Relaxed structures: I4/mcm Cr5B3(112) on Fm-3m Au(110)

2 cells of Cr5B3(112) on 8 of Au(110), with [3-1-1] along [3-3-2]; the film is strained by +2.9% and −2.4% in the plane and +0.2% along its normal. The learned potential PET-MAD placed the film on the substrate, for up to three pairs of terminations. DFT then relaxed up to 6 Å on each side of the interface, with the rest of the substrate held and the rest of the film rigid, and the same atoms of each slab alone.

The interface (64 Au, 48 B and 80 Cr atoms), relaxed in r2SCAN+rVV10:
192
Lattice="-8.722 -4.1116 0 5.8147 -8.2232 0 0 0 36" pbc="T T F"
Au -4.355 -10.283 6.52
Au -1.448 -10.283 6.52
Au -7.262 -6.171 6.52
Au -4.355 -6.171 6.52
Au -1.448 -6.171 6.52
Au 1.46 -6.171 6.52
Au -4.355 -2.059 6.52
Au -1.448 -2.059 6.52
Au -5.81 -8.227 7.778
Au -2.903 -8.227 7.778
Au 0.004 -8.227 7.778
Au 2.912 -8.227 7.778
Au -8.717 -4.115 7.778
Au -5.81 -4.115 7.778
Au -2.903 -4.115 7.778
Au 0.004 -4.115 7.778
Au -4.357 -10.28 9.362
Au -1.45 -10.28 9.362
Au -7.264 -6.169 9.362
Au -4.357 -6.169 9.362
Au -1.45 -6.169 9.362
Au 1.458 -6.169 9.362
Au -4.357 -2.057 9.362
Au -1.45 -2.057 9.362
Au -5.813 -8.223 10.777
Au -2.906 -8.223 10.777
Au 0.001 -8.223 10.777
Au 2.909 -8.223 10.777
Au -8.72 -4.111 10.777
Au -5.813 -4.111 10.777
Au -2.906 -4.111 10.777
Au 0.001 -4.111 10.777
Au -1.471 -10.272 12.236
Au 1.471 -10.267 12.205
Au -7.236 -6.182 12.247
Au -4.422 -6.175 12.243
Au -1.471 -6.156 12.172
Au 1.486 -6.181 12.219
Au 4.328 -6.176 12.288
Au -1.405 -2.063 12.277
Au -0.035 -8.254 13.592
Au -2.997 -8.243 13.614
Au -2.943 -4.091 13.592
Au -2.865 -12.25 13.665
Au 0.012 -4.113 13.674
Au 3.152 -8.296 13.782
Au -5.895 -3.937 13.839
Au 2.894 -4.275 13.912
Au -1.44 -6.112 14.944
Au 1.599 -10.159 15.041
Au 1.493 -6.535 15.024
Au -4.748 -6.106 15.079
Au 1.204 -2.028 15.08
Au -1.36 -9.881 15.338
Au -1.406 -1.95 16.07
Au -3.105 -7.866 16.311
Au 3.776 -5.844 16.26
Au -3.106 -4.303 16.299
Au -2.642 -12.071 16.393
Au 0.417 -4.546 16.498
Au 2.391 -8.356 16.989
Au -0.301 -7.551 17.037
Au -5.657 -3.255 16.977
Au -6.219 -7.027 17.343
B -3.555 -10.701 17.983
B -2.046 -4.51 18.127
Cr -1.897 -9.333 18.255
Cr -2.837 -2.441 18.34
Cr -0.515 -3.049 18.367
Cr 4.636 -8.744 18.501
Cr -4.265 -8.649 18.451
Cr -2.579 -6.578 18.518
Cr -0.359 -5.535 18.849
Cr -4.065 -4.518 18.843
Cr -1.808 -11.678 18.855
Cr 3.229 -6.571 18.862
Cr 1.759 -4.662 19.311
Cr -5.512 -2.622 19.445
Cr 2.1 -8.789 19.59
Cr -0.445 -8.077 19.602
B 1.25 -6.765 19.574
Cr -5.119 -6.707 19.641
B -6.018 -4.722 19.591
Cr 1.032 -1.897 19.592
Cr -3.494 -10.523 20.208
Cr -2.04 -4.337 20.252
B -0.17 -0.297 20.348
B -1.425 -9.86 20.37
B -5.047 -8.837 20.424
B 3.911 -8.05 20.358
B -1.625 -6.461 20.378
B -3.34 -5.977 20.377
B 0.041 -3.692 20.395
B -3.57 -2.669 20.39
Cr -2.949 -8.162 20.549
Cr -1.499 -1.979 20.564
B 1.01 -7.799 21.096
B -6.258 -5.746 21.115
Cr 2.661 -6.505 21.262
Cr 0.18 -5.788 21.262
Cr -4.607 -4.436 21.273
Cr -7.094 -3.73 21.276
Cr 0.503 -9.901 21.518
Cr 1.958 -3.755 21.497
Cr 2.687 -8.916 21.913
Cr -0.944 -7.871 21.937
Cr -4.568 -6.858 21.929
Cr 0.5 -1.719 21.912
Cr 4.859 -7.953 22.296
Cr -2.409 -5.905 22.308
Cr -2.081 -10.026 22.518
Cr -4.559 -9.314 22.524
Cr -0.623 -3.854 22.525
Cr -3.105 -3.147 22.525
B -2.91 -8.003 22.709
B -1.456 -1.829 22.71
Cr 1.052 -7.654 23.267
Cr -6.217 -5.601 23.27
B 1.456 -9.813 23.419
B -0.264 -9.336 23.417
B -5.812 -7.757 23.419
B 3.14 -7.001 23.419
B -0.496 -5.978 23.418
B -4.129 -4.946 23.419
B -7.764 -3.922 23.418
B 1.19 -3.169 23.417
Cr 1.6 -5.322 23.569
Cr -5.669 -3.267 23.569
B -3.17 -9.092 24.132
B -1.717 -2.924 24.132
Cr 3.265 -9.122 24.304
Cr -1.514 -7.778 24.308
Cr -4.003 -7.066 24.304
Cr -0.061 -1.611 24.308
Cr -3.665 -11.189 24.518
Cr -2.212 -5.021 24.518
Cr -1.504 -10.214 24.908
Cr -5.124 -9.19 24.907
Cr -0.05 -4.047 24.908
Cr -3.67 -3.023 24.907
Cr 0.685 -9.217 25.32
Cr 2.139 -3.05 25.32
Cr 2.488 -7.204 25.571
Cr -0.046 -6.481 25.566
Cr -4.78 -5.148 25.571
Cr -7.314 -4.426 25.566
B 1.628 -5.183 25.68
B -5.64 -3.127 25.68
Cr -3.128 -8.905 26.289
Cr -1.674 -2.737 26.289
B 2.61 -9.287 26.437
B -1.042 -8.25 26.444
B -4.658 -7.232 26.437
B 0.412 -2.083 26.444
B -2.729 -11.082 26.462
B 4.276 -6.496 26.461
B -1.276 -4.915 26.462
B -2.992 -4.44 26.461
Cr 4.686 -8.651 26.565
Cr -2.582 -6.596 26.565
B 1.37 -6.254 27.11
B -5.899 -4.198 27.11
Cr -0.884 -10.348 27.206
Cr 3.02 -4.877 27.211
Cr 0.57 -4.181 27.206
Cr -4.248 -2.821 27.211
Cr 0.881 -8.344 27.464
Cr -6.387 -6.288 27.464
Cr 3.099 -7.304 28.126
Cr -0.599 -6.288 28.112
Cr -4.17 -5.248 28.126
Cr -7.867 -4.232 28.112
Cr -3.475 -10.385 28.366
Cr -2.022 -4.218 28.366
Cr -1.692 -8.432 28.571
Cr -4.228 -7.691 28.588
Cr -0.239 -2.265 28.571
Cr -2.774 -1.524 28.588
B 4.713 -8.511 28.717
B -2.555 -6.456 28.717
B -1.486 -10.579 29.197
Cr 1.41 -6.073 29.165
B 3.426 -5.365 29.21
B -0.032 -4.412 29.197
Cr -5.858 -4.017 29.165
B -3.842 -3.309 29.21
Cr 0.521 -9.885 29.331
Cr 1.975 -3.718 29.331
B 0.14 -7.805 29.441
B -7.128 -5.75 29.441
B 1.761 -8.22 29.455
B -5.508 -6.164 29.455

The strained slab of I4/mcm Cr5B3(112) alone (48 B and 80 Cr atoms), relaxed in r2SCAN+rVV10:
128
Lattice="-8.722 -4.1116 0 5.8147 -8.2232 0 0 0 25.6" pbc="T T F"
B -3.531 -10.688 7.076
B -2.077 -4.52 7.076
Cr -2 -9.244 7.464
Cr -4.182 -8.624 7.49
Cr -0.546 -3.076 7.464
Cr -2.728 -2.457 7.49
Cr 4.682 -8.663 7.575
Cr -2.586 -6.607 7.575
Cr -1.84 -11.66 7.947
Cr -0.387 -5.492 7.947
Cr 3.284 -6.52 7.963
Cr -3.985 -4.464 7.963
Cr 0.324 -10.773 8.377
Cr 1.778 -4.605 8.377
B 1.264 -6.744 8.488
B -6.005 -4.688 8.488
Cr 2.108 -8.741 8.592
Cr -0.41 -8.039 8.6
Cr -5.16 -6.685 8.592
Cr 1.043 -1.871 8.6
Cr -3.481 -10.492 9.301
Cr -2.028 -4.325 9.301
B -1.4 -9.823 9.441
B -5.03 -8.799 9.445
B 3.916 -8.034 9.405
B -1.623 -6.452 9.409
B -3.352 -5.979 9.405
B 0.054 -3.656 9.441
B -3.576 -2.632 9.445
B -0.169 -0.285 9.408
Cr -2.943 -8.133 9.606
Cr -1.489 -1.966 9.607
B 1.021 -7.776 10.114
B -6.248 -5.72 10.114
Cr 2.659 -6.472 10.284
Cr 0.192 -5.766 10.293
Cr -4.609 -4.417 10.284
Cr -7.076 -3.71 10.293
Cr 0.514 -9.889 10.529
Cr 1.968 -3.722 10.529
Cr 2.694 -8.904 10.94
Cr -0.935 -7.862 10.949
Cr -4.574 -6.848 10.94
Cr 0.518 -1.695 10.949
Cr 4.863 -7.941 11.341
Cr -2.405 -5.886 11.341
Cr -2.069 -10.011 11.563
Cr -4.556 -9.297 11.559
Cr -0.615 -3.844 11.563
Cr -3.103 -3.129 11.559
B -2.903 -7.984 11.745
B -1.449 -1.817 11.745
Cr 1.058 -7.64 12.294
Cr -6.21 -5.584 12.294
B 1.463 -9.792 12.449
B -0.257 -9.315 12.447
B -5.805 -7.736 12.449
B 3.147 -6.981 12.449
B -0.489 -5.957 12.448
B -4.122 -4.925 12.449
B -7.757 -3.902 12.448
B 1.197 -3.148 12.447
Cr 1.607 -5.302 12.599
Cr -5.662 -3.246 12.599
B -3.163 -9.071 13.162
B -1.71 -2.904 13.162
Cr 3.272 -9.102 13.334
Cr -1.507 -7.758 13.338
Cr -3.996 -7.046 13.334
Cr -0.054 -1.59 13.338
Cr -3.658 -11.168 13.548
Cr -2.205 -5.001 13.548
Cr -1.497 -10.194 13.938
Cr -5.117 -9.17 13.936
Cr -0.043 -4.026 13.938
Cr -3.663 -3.002 13.936
Cr 0.692 -9.197 14.35
Cr -6.576 -7.141 14.35
Cr 2.495 -7.183 14.601
Cr -0.039 -6.461 14.595
Cr -4.774 -5.127 14.601
Cr -7.308 -4.405 14.595
B 1.635 -5.162 14.71
B -5.633 -3.106 14.71
Cr -3.121 -8.884 15.319
Cr -1.667 -2.717 15.319
B -2.722 -11.062 15.492
B 2.617 -9.267 15.466
B -1.035 -8.23 15.473
B -4.651 -7.211 15.466
B 4.283 -6.475 15.491
B -1.269 -4.894 15.492
B -2.986 -4.419 15.491
B 0.419 -2.062 15.473
Cr 4.693 -8.631 15.595
Cr -2.575 -6.575 15.595
B 1.377 -6.234 16.14
B -5.891 -4.178 16.14
Cr -0.877 -10.328 16.235
Cr 3.027 -4.856 16.241
Cr 0.577 -4.16 16.235
Cr -4.241 -2.801 16.241
Cr 0.888 -8.323 16.494
Cr -6.38 -6.267 16.494
Cr -0.592 -6.268 17.142
Cr -7.86 -4.212 17.142
Cr 3.106 -7.283 17.156
Cr -4.163 -5.228 17.156
Cr -3.469 -10.365 17.395
Cr -2.015 -4.197 17.395
Cr -1.685 -8.412 17.601
Cr -4.221 -7.671 17.617
Cr -0.232 -2.244 17.601
Cr -2.767 -1.503 17.617
B 4.72 -8.491 17.747
B -2.548 -6.435 17.747
B -1.479 -10.559 18.227
Cr 1.417 -6.052 18.195
B 3.433 -5.344 18.24
B -0.025 -4.391 18.227
Cr -5.851 -3.996 18.195
B -3.835 -3.288 18.24
Cr 0.528 -9.864 18.361
Cr 1.982 -3.697 18.361
B 1.768 -8.2 18.485
B 0.147 -7.785 18.47
B -5.501 -6.144 18.485
B -7.121 -5.729 18.47

The interface (64 Au, 48 B and 80 Cr atoms), relaxed in r2SCAN+rVV10:
192
Lattice="-8.722 -4.1116 0 5.8147 -8.2232 0 0 0 36" pbc="T T F"
Au -4.355 -10.283 6.58
Au -1.448 -10.283 6.58
Au -7.262 -6.171 6.58
Au -4.355 -6.171 6.58
Au -1.448 -6.171 6.58
Au 1.46 -6.171 6.58
Au -4.355 -2.059 6.58
Au -1.448 -2.059 6.58
Au -5.81 -8.227 7.838
Au -2.903 -8.227 7.838
Au 0.004 -8.227 7.838
Au 2.912 -8.227 7.838
Au -8.717 -4.115 7.838
Au -5.81 -4.115 7.838
Au -2.903 -4.115 7.838
Au 0.004 -4.115 7.838
Au -4.357 -10.28 9.422
Au -1.45 -10.28 9.422
Au -7.264 -6.169 9.422
Au -4.357 -6.169 9.422
Au -1.45 -6.169 9.422
Au 1.458 -6.169 9.422
Au -4.357 -2.057 9.422
Au -1.45 -2.057 9.422
Au -5.813 -8.223 10.837
Au -2.906 -8.223 10.837
Au 0.001 -8.223 10.837
Au 2.909 -8.223 10.837
Au -8.72 -4.111 10.837
Au -5.813 -4.111 10.837
Au -2.906 -4.111 10.837
Au 0.001 -4.111 10.837
Au 1.465 -6.197 12.195
Au 4.338 -6.192 12.169
Au -7.123 -6.181 12.285
Au -4.32 -6.077 12.303
Au -1.387 -6.079 12.349
Au -1.557 -2.028 12.282
Au -1.486 -10.325 12.42
Au 1.393 -10.298 12.363
Au -0.015 -3.911 13.607
Au -2.788 -8.014 13.662
Au 0.084 -0.332 13.735
Au 0.017 -8.32 13.815
Au -5.726 -8.248 13.771
Au 2.943 -8.237 13.844
Au -2.868 -4.047 13.796
Au -5.855 -4.029 13.963
Au -3.703 -10.301 14.728
Au 1.322 -6.039 14.869
Au -4.455 -6.208 15.165
Au -7.218 -6.217 15.503
Au -4.277 -2.152 15.472
Au -1.517 -6.673 15.777
Au -1.591 -1.724 15.783
Au -1.15 -9.864 15.993
Au -0.242 -4.165 16.295
Au -2.602 -12.112 16.586
Au 3.363 -7.244 16.559
Au -2.908 -4.446 16.561
Au -3.592 -8.448 16.652
Au 0.752 -7.889 16.73
Au 2.368 -4.475 16.866
Au -5.714 -4.142 17.056
Cr -5.122 -6.528 17.95
Cr 0.204 -2.038 18.049
Cr 2.358 -9.303 18.062
Cr -1.285 -8.175 18.116
Cr -2.846 -6.366 18.537
Cr -2.429 -10.425 18.63
Cr 4.45 -8.554 18.556
Cr 3.705 -5.745 18.716
B -1.857 -2.368 18.718
B -3.353 -8.463 18.783
Cr -1.021 -4.322 18.757
Cr -3.62 -3.551 18.78
B 2.504 -4.035 19.245
B 1.017 -10.218 19.417
B -0.652 -9.786 19.395
B 0.81 -3.623 19.394
Cr 0.644 -8.112 19.456
B 2.707 -7.463 19.535
B -0.857 -6.426 19.499
Cr -6.643 -6.026 19.509
B -8.13 -4.362 19.543
B -4.552 -5.366 19.644
Cr 1.222 -5.739 19.693
Cr -6.074 -3.673 19.731
B -3.571 -9.529 20.186
B -2.117 -3.36 20.229
Cr 2.861 -9.57 20.393
Cr -1.915 -8.214 20.378
Cr -4.438 -7.503 20.35
Cr -0.456 -2.061 20.391
Cr 4.65 -7.542 20.599
Cr -2.617 -5.485 20.619
Cr -1.897 -10.65 20.987
Cr 3.192 -5.47 20.993
Cr -0.424 -4.472 21.011
Cr -4.084 -3.425 21.036
Cr 0.263 -9.67 21.408
Cr 1.733 -3.508 21.382
Cr 2.066 -7.631 21.66
Cr -0.42 -6.921 21.657
Cr -5.206 -5.572 21.688
Cr -7.702 -4.863 21.679
B 1.238 -5.6 21.82
B -6.047 -3.544 21.835
Cr -3.536 -9.366 22.368
Cr -2.075 -3.198 22.383
B -3.127 -11.516 22.53
B 2.182 -9.738 22.523
B -1.439 -8.716 22.527
B -5.084 -7.688 22.504
B 3.875 -6.928 22.519
B -1.669 -5.352 22.538
B -3.389 -4.876 22.533
B 0.022 -2.559 22.525
Cr -2.99 -7.039 22.674
Cr -1.536 -0.869 22.679
B 0.97 -6.686 23.245
B -6.298 -4.63 23.245
Cr -1.316 -10.828 23.417
Cr 2.627 -5.372 23.421
Cr 0.138 -4.66 23.417
Cr -4.642 -3.316 23.421
Cr 0.475 -8.783 23.631
Cr -6.793 -6.727 23.631
Cr 2.647 -7.814 24.042
Cr -0.989 -6.787 24.042
Cr -4.622 -5.758 24.042
Cr -8.257 -4.731 24.042
Cr 4.815 -6.848 24.453
Cr -2.453 -4.792 24.453
Cr -2.116 -8.912 24.666
Cr -4.603 -8.202 24.664
Cr -0.662 -2.745 24.666
Cr -3.149 -2.035 24.664
B -2.948 -6.884 24.826
B -1.495 -0.716 24.826
Cr 1.011 -6.524 25.404
Cr -6.257 -4.468 25.404
B 1.418 -8.69 25.542
B -0.308 -8.213 25.543
B -5.851 -6.635 25.542
B 1.146 -2.046 25.543
B -1.983 -11.011 25.584
B 3.097 -5.861 25.593
B -0.53 -4.843 25.584
B -4.171 -3.805 25.593
Cr 0.104 -10.365 25.692
Cr 1.558 -4.198 25.692
B -3.204 -7.959 26.241
B -1.751 -1.792 26.241
Cr 3.232 -7.982 26.397
Cr -1.551 -6.641 26.4
Cr -4.037 -5.927 26.397
Cr -0.097 -0.473 26.4
Cr -3.705 -10.04 26.645
Cr -2.251 -3.873 26.645
Cr -1.536 -9.064 27.093
Cr -5.161 -8.045 27.081
Cr -0.082 -2.896 27.093
Cr -3.707 -1.878 27.081
Cr 0.67 -8.029 27.458
Cr -6.599 -5.973 27.458
Cr -1.598 -11.49 27.833
B 0.128 -10.233 27.804
Cr 2.468 -6.081 27.829
Cr -0.144 -5.323 27.833
B 1.582 -4.066 27.804
Cr -4.801 -4.026 27.829
Cr -3.175 -7.794 28.339
Cr -1.722 -1.627 28.339
Cr 4.671 -7.494 28.414
Cr -2.597 -5.439 28.414
B 2.607 -8.248 28.483
B -1.125 -7.191 28.509
B -4.661 -6.192 28.483
B 0.328 -1.023 28.509
B -4.457 -9.464 28.637
B -3.004 -3.297 28.637
B -2.807 -9.892 28.654
B -1.354 -3.724 28.654
Cr 1.517 -9.871 29.277
Cr -0.889 -9.192 29.273
Cr -5.752 -7.815 29.277
Cr 0.891 -7.165 29.344
Cr -6.377 -5.109 29.344
B 1.344 -4.998 29.268
Cr 0.565 -3.024 29.273
B -5.924 -2.942 29.268

The strained slab of I4/mcm Cr5B3(112) alone (48 B and 80 Cr atoms), relaxed in r2SCAN+rVV10:
128
Lattice="-8.722 -4.1116 0 5.8147 -8.2232 0 0 0 25.6" pbc="T T F"
Cr 2.295 -9.034 7.168
Cr -1.234 -8.04 7.19
Cr -4.974 -6.978 7.168
Cr 0.22 -1.873 7.19
B -3.334 -8.415 7.594
B -1.88 -2.248 7.594
Cr 4.424 -8.339 7.685
Cr -2.844 -6.283 7.685
Cr -2.492 -10.405 7.813
Cr 3.722 -5.583 7.813
Cr -1.039 -4.237 7.813
Cr -3.546 -3.528 7.813
B -0.64 -9.746 8.32
B 0.813 -3.579 8.32
B 1.011 -10.194 8.351
B 2.465 -4.027 8.351
Cr 0.624 -8.047 8.521
B 2.652 -7.314 8.51
B -0.824 -6.332 8.496
Cr -6.644 -5.991 8.521
B -4.617 -5.259 8.51
B -8.093 -4.276 8.496
Cr 1.182 -5.67 8.74
Cr -6.086 -3.615 8.74
B -3.573 -9.405 9.237
B -2.119 -3.238 9.237
Cr 2.84 -9.457 9.38
Cr -1.915 -8.112 9.366
Cr -4.428 -7.401 9.38
Cr -0.461 -1.944 9.366
Cr 4.621 -7.468 9.655
Cr -2.647 -5.412 9.655
Cr -1.907 -10.543 10.002
Cr 3.186 -5.405 10.012
Cr -0.454 -4.376 10.002
Cr -4.082 -3.35 10.012
Cr 0.259 -9.595 10.4
Cr 1.712 -3.427 10.4
Cr 2.059 -7.548 10.694
Cr -0.437 -6.835 10.689
Cr -5.21 -5.492 10.694
Cr -7.705 -4.779 10.689
B 1.219 -5.513 10.836
B -6.05 -3.458 10.836
Cr -3.543 -9.271 11.399
Cr -2.09 -3.104 11.399
B 2.168 -9.651 11.532
B -1.444 -8.636 11.533
B -5.101 -7.596 11.532
B 0.01 -2.469 11.533
B -3.13 -11.428 11.552
B 3.866 -6.838 11.551
B -1.676 -5.26 11.552
B -3.402 -4.782 11.551
Cr -3 -6.953 11.704
Cr -1.546 -0.786 11.704
B 0.961 -6.598 12.262
B -6.307 -4.542 12.262
Cr -1.325 -10.74 12.434
Cr 2.617 -5.285 12.438
Cr 0.129 -4.573 12.434
Cr -4.651 -3.229 12.438
Cr 0.466 -8.695 12.648
Cr -6.802 -6.64 12.648
Cr 2.637 -7.727 13.059
Cr -0.998 -6.7 13.059
Cr -4.631 -5.671 13.059
Cr -8.266 -4.644 13.059
Cr -3.916 -10.873 13.47
Cr -2.462 -4.705 13.47
Cr -2.125 -8.825 13.683
Cr -4.612 -8.115 13.681
Cr -0.671 -2.658 13.683
Cr -3.158 -1.948 13.681
B 4.311 -8.852 13.843
B -2.957 -6.796 13.843
Cr 1.002 -6.437 14.421
Cr -6.266 -4.381 14.421
B -1.992 -10.923 14.6
B 1.409 -8.603 14.559
B -0.317 -8.126 14.56
B -5.86 -6.547 14.559
B 3.088 -5.774 14.61
B -0.539 -4.756 14.6
B -4.18 -3.718 14.61
B 1.137 -1.958 14.56
Cr 0.095 -10.278 14.709
Cr 1.549 -4.111 14.709
B -3.214 -7.872 15.257
B -1.76 -1.704 15.257
Cr 3.223 -7.895 15.414
Cr -1.56 -6.553 15.416
Cr -4.046 -5.839 15.414
Cr -0.106 -0.386 15.416
Cr -3.714 -9.953 15.661
Cr -2.26 -3.785 15.661
Cr -1.545 -8.976 16.11
Cr -5.17 -7.958 16.097
Cr -0.091 -2.809 16.11
Cr -3.716 -1.79 16.097
Cr 0.66 -7.941 16.474
Cr -6.608 -5.886 16.474
Cr -1.607 -11.403 16.85
B 0.119 -10.146 16.82
Cr 2.459 -5.994 16.846
Cr -0.153 -5.236 16.85
B 1.573 -3.978 16.82
Cr -4.81 -3.938 16.846
Cr -3.184 -7.707 17.356
Cr 4.662 -7.407 17.431
Cr -2.606 -5.351 17.431
Cr -1.731 -1.539 17.356
B 2.598 -8.161 17.499
B -1.134 -7.103 17.526
B -4.67 -6.105 17.499
B 0.319 -0.936 17.526
B -2.816 -9.804 17.67
B -4.467 -9.377 17.654
B -1.363 -3.637 17.67
B -3.013 -3.209 17.654
Cr 1.507 -9.784 18.294
Cr -0.898 -9.104 18.289
Cr -5.761 -7.728 18.294
B 1.335 -4.91 18.284
B -5.933 -2.854 18.284
Cr 0.556 -2.937 18.289
Cr 0.882 -7.078 18.36
Cr -6.386 -5.022 18.36

The interface (64 Au, 48 B and 80 Cr atoms), relaxed in r2SCAN+rVV10:
192
Lattice="-8.722 -4.1116 0 5.8147 -8.2232 0 0 0 38.4" pbc="T T F"
Au -4.355 -10.283 7.674
Au -1.448 -10.283 7.674
Au -7.262 -6.171 7.674
Au -4.355 -6.171 7.674
Au -1.448 -6.171 7.674
Au 1.46 -6.171 7.674
Au -4.355 -2.059 7.674
Au -1.448 -2.059 7.674
Au -5.81 -8.227 8.932
Au -2.903 -8.227 8.932
Au 0.004 -8.227 8.932
Au 2.912 -8.227 8.932
Au -8.717 -4.115 8.932
Au -5.81 -4.115 8.932
Au -2.903 -4.115 8.932
Au 0.004 -4.115 8.932
Au -4.357 -10.28 10.516
Au -1.45 -10.28 10.516
Au -7.264 -6.169 10.516
Au -4.357 -6.169 10.516
Au -1.45 -6.169 10.516
Au 1.458 -6.169 10.516
Au -4.357 -2.057 10.516
Au -1.45 -2.057 10.516
Au -5.813 -8.223 11.931
Au -2.906 -8.223 11.931
Au 0.001 -8.223 11.931
Au 2.909 -8.223 11.931
Au -8.72 -4.111 11.931
Au -5.813 -4.111 11.931
Au -2.906 -4.111 11.931
Au 0.001 -4.111 11.931
Au -1.451 -10.259 13.374
Au -7.249 -6.152 13.39
Au -4.365 -6.163 13.401
Au -1.452 -6.196 13.403
Au 1.473 -6.187 13.396
Au 4.328 -6.123 13.367
Au -4.351 -2.086 13.397
Au -1.485 -2.059 13.357
Au 5.777 -8.182 14.713
Au 0.014 -4.129 14.715
Au -2.932 -8.177 14.838
Au -0.016 -8.24 14.841
Au 2.831 -8.254 14.907
Au -5.853 -8.165 14.947
Au -2.82 -4.252 14.938
Au -5.795 -4.111 14.856
Au -1.453 -10.277 16.248
Au 4.199 -6.166 16.226
Au -1.507 -2.039 16.193
Au 1.42 -6.219 16.346
Au -7.227 -6.093 16.334
Au -4.231 -2.285 16.331
Au -4.399 -6.124 16.397
Au -1.431 -6.284 16.562
Au 5.671 -8.167 17.425
Au -0.043 -4.018 17.397
Au 0.262 -8.484 17.632
Au -3.091 -8.309 17.602
Au -5.852 -4.012 17.851
Au 2.849 -4.307 17.991
Au 2.95 -8.501 18.093
Au -3.015 -4.342 18.131
B -0.759 -9.89 19.265
B -2.441 -9.496 19.309
B -0.966 -3.277 19.333
B 0.78 -3.732 19.383
Cr 0.337 -1.654 19.402
B 4.648 -8.147 19.499
Cr -1.267 -7.729 19.513
B 0.842 -7.127 19.541
B -2.696 -6.113 19.545
Cr -0.618 -5.459 19.626
B -6.382 -5.098 19.61
Cr -2.025 -11.573 19.701
B 3.358 -5.111 20.019
B -3.889 -3.059 20.039
Cr 1.09 -9.283 20.23
Cr -3.73 -7.934 20.249
Cr -6.192 -7.196 20.349
Cr -2.232 -1.782 20.277
Cr 2.848 -7.229 20.474
Cr -4.421 -5.188 20.486
Cr 1.395 -5.284 20.712
Cr -5.845 -3.136 20.727
Cr -3.714 -10.369 20.751
Cr -2.236 -4.195 20.753
Cr -1.513 -9.334 21.283
Cr -0.048 -3.199 21.299
Cr -0.756 -0.458 21.532
Cr 0.256 -7.341 21.567
Cr -2.227 -6.617 21.578
Cr -7.01 -5.267 21.577
B -2.001 -11.433 21.718
B -0.55 -5.287 21.691
Cr 3.391 -4.94 22.238
Cr -3.857 -2.881 22.24
B 0.408 -9.455 22.346
B -3.252 -8.422 22.358
B 3.803 -7.095 22.36
B 2.087 -6.621 22.358
B -3.466 -5.027 22.365
B -5.176 -4.554 22.357
B 1.851 -3.262 22.399
B -1.779 -2.255 22.379
Cr 2.49 -8.782 22.518
Cr -4.777 -6.728 22.523
B -0.814 -6.367 23.113
B -8.089 -4.304 23.118
Cr -0.593 -11.228 23.243
Cr -3.128 -10.5 23.238
Cr 0.856 -5.066 23.238
Cr -1.66 -4.339 23.239
Cr -1.32 -8.479 23.48
Cr 0.135 -2.304 23.488
Cr 4.482 -8.532 23.896
Cr 0.861 -7.51 23.896
Cr -2.78 -6.462 23.912
Cr -6.407 -5.438 23.911
Cr 3.026 -6.532 24.297
Cr -4.242 -4.476 24.297
Cr 0.877 -9.941 24.508
Cr -3.905 -8.596 24.51
Cr 2.33 -3.774 24.508
Cr -2.451 -2.428 24.51
B 2.532 -8.629 24.684
B -4.737 -6.574 24.684
Cr -0.785 -6.229 25.247
Cr -8.053 -4.173 25.247
B -3.779 -10.717 25.397
B -0.374 -8.384 25.398
B -2.094 -7.907 25.396
B 1.31 -5.573 25.398
B -2.325 -4.549 25.397
B -5.958 -3.517 25.398
B 1.08 -2.217 25.398
B -0.64 -1.74 25.396
Cr -1.684 -10.061 25.547
Cr -0.23 -3.894 25.547
B 2.273 -9.708 26.089
B -4.996 -7.652 26.089
Cr 3.929 -8.39 26.274
Cr 1.438 -7.678 26.271
Cr -3.339 -6.334 26.274
Cr -5.83 -5.622 26.271
Cr 3.228 -5.631 26.482
Cr -4.04 -3.575 26.482
Cr 0.307 -9.804 26.895
Cr -3.315 -8.775 26.905
Cr 1.761 -3.637 26.895
Cr -1.862 -2.607 26.905
Cr -1.141 -7.771 27.322
Cr 0.313 -1.604 27.322
Cr -3.289 -11.221 27.542
Cr 0.615 -5.753 27.55
Cr -1.835 -5.054 27.542
Cr -6.654 -3.697 27.55
B -1.651 -9.904 27.714
B -0.197 -3.737 27.714
Cr 2.306 -9.546 28.203
Cr -4.963 -7.49 28.203
B -4.553 -9.639 28.394
B 4.392 -8.89 28.378
B 0.769 -7.869 28.382
B -2.876 -6.834 28.378
B -6.499 -5.813 28.382
B 2.443 -5.056 28.389
B -3.099 -3.472 28.394
B -4.825 -3 28.389
Cr 2.861 -7.184 28.539
Cr -4.408 -5.128 28.539
Cr -0.208 -9.652 29.244
Cr -2.771 -8.923 29.233
Cr 1.246 -3.484 29.244
Cr -1.318 -2.756 29.233
B -1.905 -10.934 29.27
B -0.452 -4.766 29.27
Cr -0.96 -6.922 29.455
Cr 0.494 -0.754 29.455
Cr 4.784 -7.07 29.852
Cr 1.204 -6.047 29.863
Cr -2.484 -5.014 29.852
Cr -6.064 -3.991 29.863
Cr 3.399 -4.898 30.223
Cr -3.87 -2.842 30.223
Cr 3.546 -9.054 30.347
Cr -3.723 -6.998 30.347
Cr 1.38 -8.449 30.364
Cr -5.888 -6.393 30.364
B 2.894 -6.98 30.726
B -4.374 -4.924 30.726
